Relaxed structures: amorphous In46Ge22Sn19Zn13 oxide

A learned potential made each cell by melting and quenching, and DFT then relaxed it at 0 K.

A cell of the glass, with its volume free (Ge8In18O62Sn7Zn5), relaxed in r2SCAN+rVV10:
100
Lattice="10.7701 0 0 0 10.7701 0 0 0 10.7701" pbc="T T T"
Zn 4.636 7.471 0.023
O 0.928 9.195 0.026
O 10.369 4.762 0.373
O 2.156 6.438 0.672
O 3.71 0.808 0.819
O 3.399 8.876 0.767
O 6.51 10.265 0.84
O 5.57 2.944 0.885
Zn 8.081 8.814 0.874
In 7.231 1.551 0.989
O 4.842 5.808 1.098
Ge 1.782 8.108 1.248
O 0.822 1.301 1.391
Sn 6.464 4.71 1.435
O 8.245 3.553 1.494
In 9.578 6.372 1.713
Sn 2.677 2.23 1.846
O 2.022 4.141 1.934
O 9.136 0.818 2.064
O 7.528 6.299 2.102
In 4.813 10.231 2.122
O 0.298 7.76 2.21
In 3.366 5.703 2.532
O 8.196 8.948 2.773
O 6.407 0.727 3.018
Ge 10.751 1.245 2.996
O 2.669 7.683 2.998
O 5.16 8.527 3.337
O 6.506 4.014 3.395
Zn 6.879 7.651 3.364
O 3.951 2.399 3.541
O 10.403 2.915 3.483
O 1.692 1.588 3.633
In 8.579 3.785 3.641
O 9.884 5.628 3.707
O 3.306 10.296 3.787
Sn 8.228 10.697 3.754
In 0.883 6.958 4.135
O 10.315 0.002 4.217
O 4.572 5.844 4.237
O 2.005 5.143 4.359
Ge 3.696 8.605 4.41
In 5.941 2.17 4.523
Ge 3.052 1.195 4.778
O 8.058 1.86 4.753
In 0.659 3.684 5.103
Zn 6.403 5.211 5.083
O 7.175 6.976 5.166
O 10.317 8.053 5.248
Sn 3.673 4.447 5.359
O 2.204 8.121 5.454
O 7.753 9.794 5.474
O 4.62 0.948 5.669
O 8.303 4.442 5.71
In 9.111 6.454 5.737
O 2.535 2.877 5.886
O 5.437 3.724 5.914
In 0.611 9.714 5.892
O 2.08 0.389 6.117
O 4.532 8.724 6.068
O 0.18 5.349 6.394
Zn 6.267 8.04 6.487
O 10.696 2.408 6.599
In 8.681 2.768 6.877
O 3.487 5.601 6.98
Ge 8.331 10.254 7.058
In 3.898 10.465 7.197
O 9.985 9.774 7.487
O 7.906 1.056 7.605
In 2.56 7.418 7.598
O 6.208 6.335 7.708
In 1.563 2.136 7.866
O 9.235 6.758 7.905
O 7.21 9.138 7.914
O 2.074 9.339 8.037
Ge 10.642 5.399 8.135
Ge 4.753 5.516 8.261
O 3.459 1.383 8.531
O 9.338 4.19 8.633
O 1.215 4.218 8.791
O 0.853 6.794 8.776
O 5.084 3.965 8.866
O 4.558 9.721 9.045
O 3.834 6.687 9.205
In 10.326 8.477 9.222
In 7.633 6.67 9.256
O 0.973 0.84 9.375
Sn 6.455 9.992 9.611
O 6.253 1.242 9.704
Sn 4.618 2.354 9.907
In 2.619 10.344 9.948
O 8.789 9.946 10.093
O 8.838 2.117 10.263
O 7.449 4.888 10.329
O 6.47 8.022 10.352
Ge 8.936 3.859 10.452
O 2.857 3.067 10.64
In 10.208 0.601 10.691
Sn 1.612 4.658 10.725
O 9.173 7.358 10.655

A cell of the glass, with its volume free (Ge9In18O64Sn7Zn5), relaxed in r2SCAN+rVV10:
103
Lattice="10.8902 0 0 0 10.8902 0 0 0 10.8902" pbc="T T T"
In 4.153 2.732 0.237
O 10.887 6.551 0.159
In 10.591 1.58 0.399
O 8.11 8.416 0.545
O 6.136 2.431 0.744
O 6.805 10.534 0.821
Ge 8.635 10.102 1.029
O 10.795 3.364 1.425
O 3.985 0.442 1.501
O 8.899 0.989 1.52
O 7.963 4.407 1.496
In 7.341 6.488 1.65
O 4.472 6.282 1.741
O 1.243 8.739 1.718
In 10.606 5.434 1.907
In 3.277 8.024 1.899
O 0.87 0.703 1.994
O 3.104 2.968 2.007
Zn 3.068 4.897 1.968
Ge 5.49 10.571 1.987
O 5.171 8.915 2.365
In 7.166 2.733 2.569
O 9.223 6.927 2.57
O 9.296 9.591 2.62
O 1.602 5.894 2.838
Sn 2.667 1.238 2.91
Sn 0.405 9.835 3.137
O 6.257 0.584 3.324
In 10.513 2.51 3.325
O 6.611 6.635 3.548
O 10.097 4.546 3.811
O 3.081 7.689 3.906
O 2.274 10.282 3.889
O 8.596 2.058 4.001
Ge 8.996 7.674 4.136
Zn 5.901 8.303 4.184
In 8.271 10.843 4.212
O 1.419 2.168 4.264
O 10.376 0.23 4.418
O 4.027 1.758 4.4
O 6.418 3.457 4.406
O 3.57 4.926 4.511
Ge 2.242 6.173 4.536
O 10.647 8.313 4.645
O 7.786 8.856 4.662
In 5.628 5.322 4.774
O 4.848 9.804 4.933
Ge 5.191 0.658 5.153
O 8.71 6.293 5.238
Sn 3.099 9.035 5.432
In 2.695 3.216 5.527
O 1.206 4.946 5.457
Ge 10.262 5.211 5.476
O 4.846 7.186 5.711
O 6.884 0.601 5.777
In 7.842 2.724 5.895
O 2.051 7.343 6.048
In 0.309 0.596 6.229
O 9.529 3.911 6.396
O 1.696 9.911 6.561
O 4.412 0.711 6.797
O 6.549 5.005 6.766
O 10.439 6.397 6.922
Sn 0.374 8.26 6.871
O 1.53 2.1 7.024
O 9.382 1.462 7.072
Zn 8.015 6.46 7.089
O 3.97 3.722 7.171
O 10.124 9.867 7.349
Ge 4.894 7.359 7.442
O 6.599 2.392 7.558
O 6.583 7.663 7.741
Zn 6.114 0.348 7.761
Ge 5.646 3.84 7.762
O 3.981 8.85 7.76
In 10.466 3.087 8.124
In 2.874 0.916 8.253
O 4.191 6.129 8.469
O 0.851 4.664 8.587
Sn 9.265 0.23 8.748
O 8.868 7.279 8.707
In 2.813 4.439 8.84
O 0.78 7.732 8.765
O 7.489 10.152 8.827
O 9.21 4.445 9.246
Sn 10.436 6.099 9.163
O 0.047 1.383 9.282
O 4.83 0.156 9.445
O 5.641 3.989 9.504
O 2.311 10.223 9.509
O 2.893 2.45 9.572
Sn 7.322 8.161 9.603
Ge 3.927 9.388 9.57
O 8.246 1.749 9.796
O 5.383 8.433 10.097
Zn 6.551 0.919 10.277
In 7.588 3.832 10.389
O 6.843 6.24 10.529
In 4.708 6.342 10.548
In 0.922 8.72 10.556
O 9.949 10.157 10.591
O 3.055 8.107 10.672
O 3.319 4.775 10.82

A cell of the glass, with its volume free (Ge8In18O64Sn8Zn5), relaxed in r2SCAN+rVV10:
103
Lattice="10.8475 0 0 0 10.8475 0 0 0 10.8475" pbc="T T T"
Sn 2.786 1.659 0.241
In 3.868 5.149 0.354
O 5.875 4.386 0.587
In 8.877 1.043 0.731
O 4.85 1.257 0.736
O 9.675 3.979 0.684
In 0.891 9.833 0.783
Sn 5.836 10.329 0.849
O 1.519 5.433 1.217
O 7.894 6.164 1.24
O 3.217 3.341 1.262
O 10.322 7.744 1.26
Ge 8.443 7.84 1.27
O 2.056 8.121 1.348
O 6.716 8.559 1.564
O 4.102 9.656 1.671
O 1.888 0.733 1.837
O 4.343 6.567 1.834
O 10.205 10.684 1.85
Ge 0.627 6.676 2.076
O 8.699 2.134 2.437
In 6.209 5.633 2.412
Ge 9.634 3.836 2.452
O 6.914 0.095 2.565
Zn 2.038 3.977 2.59
O 0.346 3.024 2.786
O 8.695 8.616 2.919
O 10.296 5.546 2.969
Sn 3.487 8.094 2.965
In 3.49 0.486 3.099
In 6.695 2.362 3.301
O 8.106 4.289 3.301
Ge 7.042 9.308 3.345
In 0.016 1.023 3.442
O 5.43 4.078 3.541
O 1.288 7.392 3.6
Zn 10.457 8.632 3.837
O 5.298 8.924 3.816
O 4.987 1.36 4.044
O 2.652 9.662 4.008
O 6.888 6.749 4.096
O 2.325 4.61 4.376
O 1.818 1.341 4.643
In 8.759 5.849 4.556
O 3.887 6.945 4.704
O 10.092 2.374 5.007
O 10.717 10.199 4.961
In 4.335 4.8 5.139
O 9.816 7.433 5.247
O 7.331 9.274 5.162
O 7.205 1.958 5.331
Sn 5.732 7.752 5.431
In 1.107 3.302 5.452
In 1.64 6.572 5.595
Sn 1.86 10.435 5.734
Ge 8.663 2.666 5.957
In 5.239 1.384 6.092
O 8.447 4.401 6.137
O 0.245 5.156 6.177
O 4.111 3.117 6.341
O 5.906 5.822 6.446
In 9.048 8.997 6.389
O 1.959 8.539 6.531
O 3.631 0.098 6.635
O 3.113 5.607 6.983
O 5.22 8.498 7.174
O 9.079 1.737 7.401
O 1.587 2.667 7.399
In 9.599 5.337 7.678
O 10.623 8.188 7.665
O 1.024 10.774 7.694
Zn 3.82 7.221 7.881
O 8.373 7.354 7.907
O 5.938 0.998 8.048
O 8.026 9.919 7.956
Sn 3.236 3.742 8.055
Ge 6.108 5.423 8.163
Ge 1.231 9.035 8.266
In 4.059 0.015 8.646
Sn 0.155 1.82 8.587
O 5.147 4.074 8.724
O 7.699 4.954 8.689
Sn 7.82 0.871 8.794
O 10.27 3.69 8.783
In 6.684 8.477 8.806
O 2.687 8.305 8.996
O 5.44 6.722 9.181
Ge 9.716 7.842 9.231
O 3.712 2.088 9.292
O 10.287 6.204 9.546
O 2.56 4.86 9.612
O 9.73 0.753 9.69
O 0.2 9.031 9.832
O 5.126 9.493 9.915
O 7.515 2.429 10.17
Zn 5.552 2.653 10.238
O 2.518 10.642 10.225
O 1.067 2.354 10.334
In 0.573 4.502 10.345
O 8.388 8.272 10.361
O 7.428 10.741 10.596
In 7.879 4.509 10.663
Zn 3.375 8.784 10.767

A cell of the glass, with its volume free (Ge9In16O61Sn7Zn5), relaxed in r2SCAN+rVV10:
98
Lattice="10.8006 0 0 0 10.8006 0 0 0 10.8006" pbc="T T T"
O 1.163 2.896 0.005
In 3.903 3.033 0.02
O 8.673 5.562 0.093
O 2.115 6.906 0.063
O 4.886 7.655 0.141
In 6.616 4.807 0.385
O 0.554 0.099 0.848
Zn 5.931 9.872 0.824
O 4.498 5.083 0.879
Sn 9.478 10.187 0.925
Sn 7.389 1.85 0.971
In 8.625 7.319 1.307
In 9.532 4.185 1.546
O 7.776 9.229 1.483
Ge 1.365 3.354 1.715
O 0.832 5.076 1.69
O 6.786 6.412 1.805
Ge 5.255 7.236 1.805
O 6.073 0.686 1.907
O 3.03 2.968 2.023
O 7.595 3.578 2.01
Zn 1.324 9.664 1.997
O 10.265 8.56 2.091
O 8.8 0.857 2.173
O 5.39 8.902 2.448
O 10.777 2.763 2.622
Zn 4.035 4.653 2.883
O 9.297 5.866 2.864
In 1.349 6.585 3.12
O 4.285 6.622 3.132
O 2.307 8.532 3.105
In 7.032 10.424 3.491
O 5.154 3.251 3.559
O 0.675 10.53 3.786
In 9.902 1.284 3.971
Zn 4.186 1.624 4.139
O 2.387 5.004 4.079
Zn 9.92 8.85 4.087
O 3.558 10.616 4.212
In 4.483 8.454 4.288
Ge 8.472 5.816 4.406
Ge 6.575 3.202 4.588
Ge 2.047 9.764 4.65
O 8.803 10.332 4.6
O 8.329 2.812 4.697
O 6.91 5.084 4.712
O 0.341 7.478 4.692
O 8.258 7.554 4.663
O 6.178 1.221 4.761
O 6.262 9.151 5.058
O 3.003 2.687 5.483
O 9.639 5.137 5.595
O 2.926 8.373 5.607
O 10.592 2.221 5.699
Ge 2.819 4.452 5.705
Ge 7.5 8.338 6.144
O 6.127 3.238 6.332
O 4.203 5.351 6.273
O 1.587 10.381 6.317
In 1.54 1.62 6.523
Sn 9.11 3.349 6.548
In 0.155 6.544 6.524
In 6.41 0.965 6.814
O 1.455 4.8 6.793
O 6.383 7.146 6.931
Sn 5.976 5.101 7.128
O 9.073 7.875 7.169
O 7.248 9.766 7.341
Sn 2.738 9.06 7.522
O 8.218 1.778 7.615
O 7.93 4.756 7.626
O 4.187 10.416 7.574
O 1.08 7.966 7.654
O 10.126 3.23 8.33
O 5.459 1.742 8.442
O 1.99 2.11 8.397
O 3.847 7.566 8.434
In 8.883 9.545 8.653
O 10.343 0.449 8.772
In 5.833 8.148 8.812
In 1.157 4.068 8.889
O 10.796 6.013 8.901
In 8.695 6.234 8.855
Ge 4.58 0.438 9.111
Ge 9.207 1.802 9.129
O 5.728 5.607 9.154
O 3.13 4.431 9.406
O 2.015 9.582 9.395
Sn 0.918 7.813 9.64
O 7.702 7.897 9.623
O 5.605 9.991 9.802
In 1.415 0.778 9.884
Sn 3.809 6.195 10.005
O 8.282 0.329 10.246
O 10.044 8.683 10.253
O 3.527 0.991 10.422
O 8.895 2.739 10.624
O 5.975 2.87 10.754

A cell of the glass, with its volume free (Ge8In18O62Sn7Zn5), relaxed in r2SCAN+rVV10:
100
Lattice="10.791 0 0 0 10.791 0 0 0 10.791" pbc="T T T"
O 2.628 4.515 0.104
In 10.395 0.213 0.156
Ge 4.98 10.614 0.222
O 5.712 8.93 0.392
O 9.363 1.986 0.521
O 10.437 4.433 0.454
O 8.983 9.481 0.83
In 7.337 2.056 0.945
In 3.792 2.984 0.902
Sn 1.23 5.72 0.873
O 7.772 6.815 0.887
O 1.083 1.655 1.038
In 4.13 7.824 1.194
O 5.132 5.939 1.362
O 6.035 0.488 1.585
O 0.661 9.805 1.639
O 10.452 6.851 1.724
In 7.341 8.748 1.705
O 5.788 3.348 1.788
O 3.722 9.995 1.762
O 2.427 7.002 1.9
Sn 10.461 2.933 1.991
Zn 8.748 5.812 2.189
Sn 1.993 0.304 2.303
O 1.351 4.417 2.541
O 3.319 1.876 2.647
Ge 5.528 4.82 2.683
O 8.339 2.008 2.799
Zn 0.075 8.471 2.858
O 9.447 4.352 3.123
O 5.891 8.439 3.129
In 5.152 10.508 3.39
O 3.994 4.59 3.509
O 0.632 2.056 3.595
O 6.759 5.665 3.606
In 2.423 6.186 3.815
Sn 2.375 3.2 3.867
O 7.523 10.544 4.137
Ge 7.447 1.545 4.191
O 5.695 1.714 4.231
O 1.806 10.353 4.171
O 9.48 8.24 4.322
O 1.123 7.666 4.408
O 3.83 7.503 4.603
Sn 5.781 7.133 4.755
In 9.26 4.202 5.159
O 2.085 4.67 5.25
O 4.485 10.246 5.286
In 0.875 0.964 5.464
O 2.696 2.113 5.494
O 8.013 2.48 5.537
Sn 8.379 9.493 5.602
Ge 10.654 7.372 5.654
In 2.784 9.081 5.69
In 4.582 1.436 6.019
O 5.378 5.673 6.047
O 10.537 5.653 6.024
O 7.007 8.046 5.961
O 10.543 2.702 6.16
O 9.953 10.736 6.167
Zn 3.707 4.827 6.289
O 7.926 5.172 6.443
O 9.452 8.125 6.804
O 4.955 3.409 6.922
O 1.124 8.035 6.943
O 1.87 10.635 7.046
Ge 6.435 4.455 7.134
O 7.507 10.681 7.131
In 0.901 3.948 7.309
In 8.883 1.867 7.425
O 3.769 8.151 7.46
In 7.916 6.992 7.75
O 2.481 5.194 7.862
In 10.739 9.696 7.898
O 4.505 0.884 7.97
O 7.237 3.061 8.089
O 6.324 5.744 8.449
O 2.081 2.517 8.496
O 10.001 3.446 8.584
In 2.241 7.121 8.553
O 6.505 8.635 8.627
Sn 2.693 0.622 8.811
Zn 5.707 2.122 8.831
Ge 4.79 8.438 8.865
Ge 7.677 10.154 8.851
O 9.208 0.469 8.999
O 8.922 8.788 9.042
Zn 3.278 3.932 9.111
O 9.087 6.009 9.302
O 1.07 10.374 9.548
O 3.917 9.776 9.669
O 6.558 0.43 9.889
Ge 9.264 4.334 9.877
O 4.119 7.106 9.872
O 4.989 3.595 9.958
O 0.884 6.988 10.081
In 6.167 5.355 10.448
O 3.806 1.183 10.636
In 9.615 7.607 10.671
O 7.76 3.989 10.761

A cell of the glass, with its volume free (Ge8In18O64Sn8Zn5), relaxed in r2SCAN+rVV10:
103
Lattice="11.07 0 0 0 11.07 0 0 0 11.07" pbc="T T T"
O 2.331 9.64 0.013
Zn 0.388 4.723 0.103
In 9.257 7.712 0.274
O 5.926 10.073 0.289
O 2.452 4.988 0.422
O 9.138 9.756 0.475
O 5.629 3.272 0.619
O 0.007 6.661 0.623
In 3.473 3.112 0.769
O 4.833 7.164 1.11
O 8.61 4.984 1.208
Ge 9.427 3.366 1.508
In 10.419 10.968 1.568
Ge 2.083 9.75 1.718
Zn 6.616 7.42 1.943
O 11.034 4.111 2.021
O 3.998 1.51 2.068
In 5.356 10.888 2.107
O 1.37 0.243 2.21
Ge 0.592 7.151 2.191
O 0.51 8.943 2.181
Ge 3.864 6.342 2.322
O 2.332 7.177 2.25
O 8.564 7.668 2.33
O 10.002 1.816 2.392
O 7.813 2.806 2.377
O 4.035 4.606 2.383
O 3.574 9.738 2.644
In 5.986 3.751 2.684
Zn 8.767 5.853 3.134
O 6.715 5.661 3.182
O 9.057 10.616 3.21
O 6.193 9.051 3.257
O 10.867 6.383 3.519
In 2.556 1.258 3.607
O 6.444 0.767 3.667
Sn 8.454 1.375 3.7
O 1.98 3.217 3.901
Sn 0.333 4.411 4.011
O 4.379 6.867 3.952
In 8.204 8.956 3.989
O 9.351 4.281 4.276
O 4.937 3.181 4.419
In 4.43 8.956 4.423
O 3.952 0.259 4.971
O 8.313 7.044 5.019
In 6.133 6.215 5.104
O 1.365 0.776 5.435
Sn 5.53 1.545 5.429
O 7.592 2.245 5.375
In 3.311 4.185 5.362
O 1.516 5.379 5.386
O 9.735 0.862 5.554
O 2.951 8.689 5.841
O 10.888 3.257 5.956
O 8.141 9.625 6.087
Sn 8.762 3.771 6.193
O 5.697 8.169 6.189
Ge 0.092 1.551 6.344
O 7.098 4.857 6.398
O 4.464 5.683 6.464
In 2.466 10.514 6.543
Ge 9.177 6.949 6.584
O 10.623 7.92 6.573
O 6.129 0.208 6.813
In 8.188 0.576 6.965
O 4.972 2.778 7.017
O 9.79 5.351 7.031
O 2.373 3.343 7.088
Ge 7.056 8.78 7.186
In 0.797 4.767 7.26
In 3.868 7.598 7.386
O 7.828 7.271 7.679
O 8.784 2.554 7.827
In 5.672 4.666 7.918
O 3.222 0.487 8.125
O 0.323 1.527 8.094
O 1.983 6.907 8.242
O 1.157 9.92 8.162
Sn 0.376 8.169 8.363
Sn 3.528 2.406 8.451
Zn 5.099 10.815 8.489
O 8.998 0.029 8.773
O 4.129 9.138 8.8
O 6.704 9.457 8.771
O 4.607 6.528 9.179
O 4.128 4.086 9.319
O 1.029 4.705 9.286
O 5.357 1.524 9.446
O 9.951 7.621 9.391
Sn 9.832 1.762 9.48
O 6.98 4.075 9.484
Sn 2.829 5.581 9.653
In 1.727 0.13 9.8
O 2.602 2.019 10.254
Ge 6.467 2.561 10.306
In 5.285 8.246 10.336
In 7.718 10.526 10.335
O 10.993 0.649 10.717
O 7.893 1.589 10.688
O 9.994 3.29 10.82
Zn 7.428 5.357 10.817
O 7.189 7.246 10.934
